Relaxed structures: P63/mmc MoTe2(0001) on F-43m BN(110)

4 cells of MoTe2(0001) on 5 of BN(110), with [11-20] along [001]; the film is strained by +3.9% and +1.8% in the plane and −1.8% along its normal. The learned potential PET-MAD placed the film on the substrate, for up to three pairs of terminations. DFT then relaxed up to 6 Å on each side of the interface, with the rest of the substrate held and the rest of the film rigid, and the same atoms of each slab alone.

The strained slab of P63/mmc MoTe2(0001) alone (16 Mo and 32 Te atoms), relaxed in r2SCAN+rVV10:
48
Lattice="0 3.6106 0 -12.7653 0 0 0 0 38.4" pbc="T T F"
Te -11.493 0.438 7.025
Te -5.11 0.437 7.025
Te -8.302 2.243 7.025
Te -1.919 2.243 7.025
Mo -9.375 0.438 8.779
Mo -2.992 0.437 8.78
Mo -12.566 2.243 8.78
Mo -6.183 2.243 8.779
Te -11.493 0.438 10.536
Te -5.111 0.437 10.536
Te -8.302 2.243 10.536
Te -1.919 2.243 10.536
Te -9.391 0.437 13.949
Te -3.008 0.437 13.949
Te -12.582 2.243 13.949
Te -6.199 2.243 13.949
Mo -11.514 0.437 15.716
Mo -5.131 0.437 15.716
Mo -8.322 2.242 15.716
Mo -1.94 2.242 15.716
Te -9.392 0.437 17.481
Te -3.009 0.437 17.481
Te -12.584 2.242 17.481
Te -6.201 2.242 17.481
Te -11.515 0.446 20.913
Te -5.132 0.446 20.913
Te -8.324 2.251 20.913
Te -1.941 2.251 20.913
Mo -9.393 0.446 22.678
Mo -3.011 0.446 22.678
Mo -12.585 2.251 22.678
Mo -6.202 2.251 22.678
Te -11.514 0.444 24.444
Te -5.131 0.444 24.444
Te -8.323 2.249 24.444
Te -1.94 2.249 24.444
Te -9.414 0.44 27.821
Te -3.031 0.44 27.821
Te -12.605 2.245 27.821
Te -6.223 2.245 27.821
Mo -11.537 0.44 29.582
Mo -5.155 0.44 29.582
Mo -8.346 2.245 29.582
Mo -1.963 2.245 29.582
Te -9.415 0.438 31.341
Te -3.032 0.438 31.341
Te -12.606 2.243 31.341
Te -6.224 2.243 31.341
